Relaxed structures: P-6m2 WN(10-10) on F-43m BeSe(110)

9 cells of WN(10-10) on 4 of BeSe(110), with [1-211] along [1-1-1]; the film is strained by +3.1% and −1.4% in the plane and −0.5% along its normal. The learned potential PET-MAD placed the film on the substrate, for up to three pairs of terminations. DFT then relaxed up to 6 Å on each side of the interface, with the rest of the substrate held and the rest of the film rigid, and the same atoms of each slab alone.

The interface (40 Be, 45 N, 40 Se and 45 W atoms), relaxed in r2SCAN+rVV10:
170
Lattice="7.291 5.1555 0 -7.291 5.1555 0 0 0 43.2" pbc="T T F"
Se 0.002 1.208 6.645
Se -3.643 6.363 6.645
Se 0.002 6.363 6.645
Se 3.648 6.363 6.645
Be -1.821 2.209 7.193
Be 1.825 2.209 7.193
Be -1.821 7.365 7.193
Be 1.825 7.365 7.193
Be 0.003 0.011 8.523
Be -3.643 5.167 8.523
Be 0.003 5.167 8.523
Be 3.648 5.167 8.523
Se -5.467 3.871 8.585
Se -1.821 3.871 8.585
Se 1.824 3.871 8.585
Se 5.47 3.871 8.585
Se 0.001 1.28 10.393
Be -1.821 2.573 10.414
Be 1.824 2.573 10.414
Se -3.645 6.436 10.393
Se 0.001 6.436 10.393
Se 3.646 6.436 10.393
Be -1.821 7.729 10.414
Be 1.824 7.729 10.414
Be 0 0 12.214
Se -5.468 3.867 12.214
Se -1.823 3.867 12.214
Se 1.823 3.867 12.214
Se 5.468 3.867 12.214
Be -3.646 5.155 12.214
Be 0 5.155 12.214
Be 3.645 5.155 12.214
Se 0 1.289 14.037
Be -1.823 2.578 14.037
Be 1.823 2.578 14.037
Se -3.646 6.444 14.037
Se 0 6.444 14.037
Se 3.645 6.444 14.037
Be -1.823 7.733 14.037
Be 1.823 7.733 14.037
Be 0 0 15.859
Se -5.468 3.867 15.859
Se -1.823 3.867 15.859
Se 1.823 3.867 15.859
Se 5.468 3.867 15.859
Be -3.646 5.155 15.859
Be 0 5.155 15.859
Be 3.645 5.155 15.859
Se 0 1.289 17.682
Be -1.823 2.578 17.682
Be 1.823 2.578 17.682
Se -3.646 6.444 17.682
Se 0 6.444 17.682
Se 3.645 6.444 17.682
Be -1.823 7.733 17.682
Be 1.823 7.733 17.682
Se -1.821 3.854 19.512
Se 1.825 3.855 19.507
Be -3.645 5.15 19.487
Be 0.002 5.149 19.485
Be 3.647 5.152 19.486
Se -1.823 9.013 19.502
Se 1.823 9.012 19.507
Be 0 10.308 19.488
Se 0.002 1.294 21.326
Se -3.646 6.445 21.32
Se 0.001 6.451 21.311
Se 3.65 6.456 21.316
Be -1.818 2.586 21.385
Be 1.828 2.584 21.374
Be -1.821 7.737 21.36
Be 1.824 7.738 21.371
Be -3.649 4.817 22.746
Be 0.002 4.83 22.735
Be 3.649 4.822 22.725
Be -0.002 9.965 22.736
Se 1.825 3.808 23.228
Se -1.829 8.938 23.218
Se 1.817 8.938 23.239
Se -1.819 3.807 23.251
N -1.312 1.753 26.183
N 2.746 2.327 26.191
N -3.745 3.486 26.193
N 0.293 4.064 26.193
N 4.337 4.643 26.191
N -6.191 5.219 26.185
N -2.133 5.786 26.177
N 1.923 6.346 26.176
N -0.495 8.064 26.193
W 0.705 2.055 26.888
W -1.722 3.77 26.878
W 2.331 4.346 26.888
W 6.382 4.919 26.893
W -4.152 5.49 26.891
W -0.104 6.065 26.887
W 3.946 6.639 26.887
W -2.536 7.78 26.885
W 1.515 8.352 26.878
N -0.52 2.919 28.547
N -2.931 4.629 28.546
N 1.111 5.205 28.547
N -1.322 6.927 28.548
N 2.722 7.501 28.546
N 0.312 9.211 28.549
N 3.543 3.485 28.55
N 5.159 5.778 28.551
N -5.372 6.353 28.552
W -0.105 0.908 29.298
W -2.536 2.625 29.301
W 1.514 3.201 29.303
W -4.962 4.348 29.303
W -0.916 4.921 29.3
W 3.134 5.491 29.297
W -3.346 6.637 29.299
W 0.706 7.208 29.299
W -1.722 8.93 29.306
N -1.317 1.765 30.952
N 2.733 2.338 30.952
N -3.748 3.484 30.952
N 0.303 4.057 30.952
N 4.353 4.63 30.952
N -6.178 5.202 30.952
N -2.128 5.775 30.952
N 1.923 6.348 30.952
N -0.507 8.067 30.952
W 0.709 2.054 31.771
W -1.721 3.773 31.771
W 2.329 4.345 31.771
W 6.38 4.918 31.771
W -4.151 5.491 31.771
W -0.101 6.064 31.771
W 3.95 6.637 31.771
W -2.531 7.782 31.771
W 1.519 8.355 31.771
N -0.505 2.911 33.391
N 3.546 3.484 33.391
N -2.935 4.629 33.391
N 1.115 5.202 33.391
N 5.166 5.775 33.391
N -5.365 6.348 33.391
N -1.315 6.921 33.391
N 2.736 7.493 33.391
N 0.305 9.212 33.391
W -0.095 0.905 34.233
W -2.525 2.623 34.233
W 1.525 3.196 34.233
W -4.956 4.342 34.233
W -0.905 4.915 34.233
W 3.145 5.487 34.233
W -3.335 6.633 34.233
W 0.715 7.206 34.233
W -1.715 8.924 34.233
N -1.313 1.764 35.884
N 2.737 2.337 35.884
N -3.744 3.483 35.884
N 0.307 4.056 35.884
N 4.357 4.628 35.884
N -6.174 5.201 35.884
N -2.124 5.774 35.884
N 1.927 6.347 35.884
N -0.503 8.066 35.884
W 0.709 2.053 36.577
W -1.722 3.771 36.577
W 2.329 4.344 36.577
W 6.38 4.917 36.577
W -4.152 5.489 36.577
W -0.101 6.062 36.577
W 3.949 6.635 36.577
W -2.532 7.781 36.577
W 1.519 8.354 36.577

The strained slab of P-6m2 WN(10-10) alone (45 N and 45 W atoms), relaxed in r2SCAN+rVV10:
90
Lattice="7.291 5.1555 0 -7.291 5.1555 0 0 0 24" pbc="T T F"
N -1.317 1.766 6.791
N 2.734 2.339 6.791
N -3.747 3.484 6.791
N 0.303 4.058 6.791
N 4.354 4.63 6.791
N -6.178 5.203 6.791
N -2.127 5.776 6.791
N 1.923 6.349 6.791
N -0.507 8.067 6.791
W 0.709 2.052 7.495
W -1.722 3.771 7.495
W 2.329 4.343 7.495
W 6.38 4.916 7.495
W -4.152 5.489 7.495
W -0.101 6.062 7.495
W 3.949 6.635 7.495
W -2.531 7.78 7.495
W 1.519 8.354 7.495
N -0.509 2.913 9.158
N 3.542 3.486 9.158
N -2.938 4.63 9.158
N 1.111 5.204 9.158
N 5.163 5.776 9.158
N -5.369 6.349 9.158
N -1.319 6.923 9.158
N 2.731 7.496 9.158
N 0.302 9.214 9.158
W -0.103 0.908 9.909
W -2.534 2.626 9.909
W 1.518 3.198 9.909
W -4.964 4.345 9.909
W -0.912 4.917 9.909
W 3.137 5.49 9.909
W -3.343 6.635 9.909
W 0.706 7.208 9.909
W -1.724 8.927 9.909
N -1.317 1.765 11.56
N 2.733 2.337 11.56
N -3.748 3.483 11.56
N 0.303 4.056 11.56
N 4.354 4.629 11.56
N -6.178 5.202 11.56
N -2.127 5.774 11.56
N 1.923 6.347 11.56
N -0.507 8.066 11.56
W 0.709 2.053 12.379
W -1.721 3.772 12.379
W 2.33 4.345 12.379
W 6.38 4.917 12.379
W -4.151 5.49 12.379
W -0.101 6.063 12.379
W 3.95 6.636 12.379
W -2.531 7.782 12.379
W 1.52 8.354 12.379
N -0.505 2.91 13.999
N 3.546 3.483 13.999
N -2.935 4.628 13.999
N 1.116 5.201 13.999
N 5.166 5.774 13.999
N -5.365 6.347 13.999
N -1.315 6.92 13.999
N 2.736 7.493 13.999
N 0.305 9.211 13.999
W -0.095 0.904 14.841
W -2.525 2.622 14.841
W 1.525 3.195 14.841
W -4.955 4.341 14.841
W -0.905 4.914 14.841
W 3.146 5.487 14.841
W -3.335 6.632 14.841
W 0.715 7.205 14.841
W -1.715 8.924 14.841
N -1.313 1.763 16.492
N 2.737 2.336 16.492
N -3.744 3.482 16.492
N 0.307 4.055 16.492
N 4.357 4.628 16.492
N -6.174 5.2 16.492
N -2.123 5.773 16.492
N 1.927 6.346 16.492
N -0.503 8.065 16.492
W 0.709 2.052 17.185
W -1.721 3.77 17.185
W 2.329 4.343 17.185
W 6.38 4.916 17.185
W -4.152 5.489 17.185
W -0.101 6.061 17.185
W 3.949 6.634 17.185
W -2.531 7.78 17.185
W 1.519 8.353 17.185
